Relaxed point defects in Ti9C2N4 (P-3c1)

Each is one defect in a periodic cell, named by the atoms that it adds and removes. Nearby atoms may have rearranged, and its site needn't be the most stable one. Unless it was free, the lattice is the bulk crystal's, which may come from another functional.

One C vacancy (C11N24Ti54), relaxed in r2SCAN:
89
Lattice="-7.8164 -4.5128 0 7.8164 -4.5128 0 0 0 14.5261" pbc="T T T"
N 2.612 -7.508 0.105
N 0.008 -3.021 0.105
N 5.196 -3.01 0.105
Ti 0.864 -7.442 1.171
Ti -1.662 -6.058 1.234
Ti 3.546 -6.029 1.228
Ti -4.415 -4.558 1.234
Ti 0.822 -4.569 1.228
Ti 6.013 -4.557 1.171
Ti -1.74 -2.923 1.234
Ti 3.449 -2.94 1.228
Ti 0.94 -1.54 1.171
C -2.605 -4.513 2.308
C 2.605 -4.513 2.309
N -5.237 -6 2.521
N -0.002 -6.049 2.521
N -2.577 -1.49 2.521
Ti -3.467 -5.968 3.642
Ti 1.759 -5.994 3.616
Ti -0.915 -4.531 3.642
Ti 4.312 -4.505 3.616
Ti -3.435 -3.039 3.642
Ti 1.746 -3.039 3.616
Ti -0.881 -7.52 3.679
Ti -6.072 -4.502 3.679
Ti -0.863 -1.516 3.679
N 2.607 -7.515 4.745
N 0.005 -3.013 4.745
N 5.205 -3.01 4.745
C 0 0 4.864
C -2.605 -4.513 4.976
C 2.605 -4.513 4.952
Ti 3.455 -6.084 6.042
Ti 0.82 -4.463 6.042
Ti 3.541 -2.991 6.042
Ti 0.936 -7.504 6.052
Ti -1.752 -6.087 6.05
Ti -4.395 -4.465 6.05
Ti 6.031 -4.463 6.052
Ti -1.669 -2.987 6.05
Ti 0.85 -1.572 6.052
N 0.003 -6.015 7.158
N 5.208 -6.016 7.158
N 2.606 -1.507 7.158
N 2.605 -7.52 7.368
N 0.001 -3.008 7.368
N 5.21 -3.01 7.368
Ti -0.85 -7.451 8.481
Ti -3.544 -6.041 8.483
Ti 1.667 -6.04 8.481
Ti -6.028 -4.564 8.481
Ti -0.813 -4.561 8.483
Ti 4.398 -4.562 8.481
Ti -3.46 -2.936 8.483
Ti 1.752 -2.936 8.481
Ti -0.938 -1.524 8.481
C -2.605 -4.513 9.564
C 2.605 -4.513 9.565
C 0 0 9.565
N -5.21 -6.014 9.786
N -0.003 -6.018 9.786
N -2.604 -1.506 9.786
Ti 0.852 -7.555 10.89
Ti -1.759 -5.981 10.896
Ti 3.455 -5.982 10.893
Ti -4.3 -4.512 10.896
Ti 0.908 -4.514 10.893
Ti 6.117 -4.51 10.89
Ti -1.758 -3.046 10.896
Ti 3.453 -3.042 10.893
Ti 0.848 -1.473 10.89
N -2.602 -7.518 12.007
N -5.21 -3.013 12.007
N -0.005 -3.007 12.007
C -2.605 -4.513 12.229
C 2.605 -4.513 12.22
C 0 0 12.217
Ti -0.935 -7.511 13.314
Ti -3.456 -6.091 13.314
Ti 1.751 -6.087 13.301
Ti -6.037 -4.46 13.314
Ti -0.813 -4.46 13.314
Ti 4.396 -4.466 13.301
Ti -3.547 -2.987 13.314
Ti 1.669 -2.986 13.301
Ti -0.844 -1.567 13.314
N 0.001 -6.011 14.425
N -2.611 -1.507 14.425
N 2.61 -1.508 14.425
